Relaxed structures: β-Al0.75In0.25GaO3/β-Al0.5In0.5GaO3 on β-AlIn0.5Ga0.5O3(010)

Each layer is strained to the substrate's lattice, and an alloy is one ordered cell. In a superlattice, the layers' middles were held while the interfaces relaxed.

A superlattice of the two layers (Al18Ga28In10O84), relaxed in r2SCAN:
140
Lattice="5.819 0 0 -2.7792 12.0794 0 0 0 21.4322" pbc="T T T"
Ga 4.349 0.995 0.036
O 0.184 1.821 0.044
O 2.711 1.924 0.025
In 3.012 4.092 0.033
O 2.953 6.229 0.005
O 0.255 10.003 0.011
O 2.8 10.171 0.034
Ga -1.356 10.981 0.043
O 0.191 6.121 0.067
O -1.179 8.105 1.353
O 1.471 8.296 1.438
Ga 0.08 4.992 1.542
Ga 3.025 7.276 1.508
Al 1.323 1.801 1.575
O 1.494 3.784 1.564
O 4.383 4.017 1.582
Al 1.672 10.228 1.568
O -1.304 12.03 1.561
O 1.532 12.064 1.572
Ga 4.353 1.014 3.111
O 0.198 1.819 3.119
O 2.711 1.92 3.098
In 2.979 4.099 3.11
O 0.187 5.898 3.15
O 2.962 6.272 3.078
In 0.039 8.019 3.065
O 0.321 10.159 3.109
O 2.838 10.196 3.108
Ga -1.337 11.053 3.121
O 4.34 0.033 4.675
Al 1.322 1.791 4.675
O 1.498 3.738 4.675
O 4.335 3.946 4.675
Ga 0.049 4.876 4.675
Ga 2.991 7.203 4.675
O -1.295 8.134 4.675
O 1.542 8.342 4.675
Al 1.718 10.288 4.675
O -1.301 12.047 4.675
Ga 4.362 1.019 6.233
O 0.2 1.836 6.233
O 2.709 1.902 6.233
In 2.974 4.055 6.233
O 0.14 5.87 6.233
O 2.9 6.21 6.233
In 0.065 8.024 6.233
O 0.331 10.177 6.233
O 2.84 10.243 6.233
Ga -1.322 11.06 6.233
O 4.337 0.017 7.787
Al 1.322 1.794 7.79
O 1.501 3.737 7.79
O 4.333 3.945 7.79
Ga 0.048 4.873 7.781
Ga 2.989 7.225 7.787
O -1.293 8.155 7.805
O 1.523 8.337 7.803
Al 1.705 10.266 7.78
O -1.302 12.043 7.792
Ga 4.348 1.012 9.337
O 0.191 1.822 9.333
In 2.976 4.102 9.345
O 0.185 5.895 9.303
O 2.832 10.179 9.345
Ga -1.344 11.038 9.333
O 2.706 1.918 9.354
O 2.962 6.274 9.371
In 0.034 8.011 9.402
O 0.316 10.153 9.351
Al 1.32 1.797 10.868
O 1.491 3.781 10.883
O 4.384 4.005 10.865
Ga 0.076 4.984 10.904
Ga 3.019 7.275 10.935
Al 1.663 10.226 10.875
O -1.31 12.027 10.883
O 1.53 12.06 10.871
O 1.464 8.289 11.015
O -1.191 8.111 11.099
Ga 4.347 0.997 12.399
O 0.181 1.821 12.394
O 2.707 1.919 12.412
In 3.009 4.087 12.406
O 0.184 6.121 12.37
O 2.948 6.221 12.43
O 0.254 10.002 12.425
O 2.797 10.161 12.404
Ga -1.361 10.973 12.394
Al 0.072 8.066 12.47
Al 1.317 1.794 13.912
O 1.482 3.823 13.912
O 4.431 4.054 13.91
Ga 0.099 5.084 13.906
Ga 3.052 7.311 13.911
O -1.092 8.066 13.942
O 1.414 8.24 13.914
Al 1.618 10.179 13.903
O -1.32 12.007 13.917
O 1.503 12.02 13.909
Ga 4.332 0.983 15.418
O 0.169 1.805 15.418
O 2.701 1.928 15.418
In 3.009 4.128 15.418
O 0.197 6.147 15.418
O 2.983 6.275 15.418
Al 0.067 8.045 15.418
O 0.251 9.973 15.418
O 2.798 10.09 15.418
Ga -1.374 10.944 15.418
Al 1.315 1.796 16.922
O 1.482 3.825 16.922
O 4.428 4.052 16.922
Ga 0.095 5.081 16.922
Ga 3.053 7.327 16.922
O -1.091 8.082 16.922
O 1.41 8.238 16.922
Al 1.614 10.155 16.922
O -1.319 12 16.922
O 1.502 12.001 16.922
Ga 4.335 0.984 18.432
O 0.174 1.806 18.436
O 2.706 1.934 18.431
In 3.014 4.124 18.437
O 0.203 6.142 18.437
O 2.981 6.273 18.427
Al 0.067 8.047 18.418
O 0.25 9.975 18.435
O 2.796 10.104 18.441
Ga -1.373 10.957 18.441
Ga 3.056 7.307 19.943
O -1.085 8.059 19.915
O 1.421 8.244 19.948
O -1.315 12.013 19.948
Al 1.317 1.801 19.951
O 1.486 3.824 19.951
O 4.429 4.064 19.954
Ga 0.103 5.088 19.956
Al 1.621 10.181 19.957
O 1.504 12.026 19.95
Al 0.074 8.066 21.397
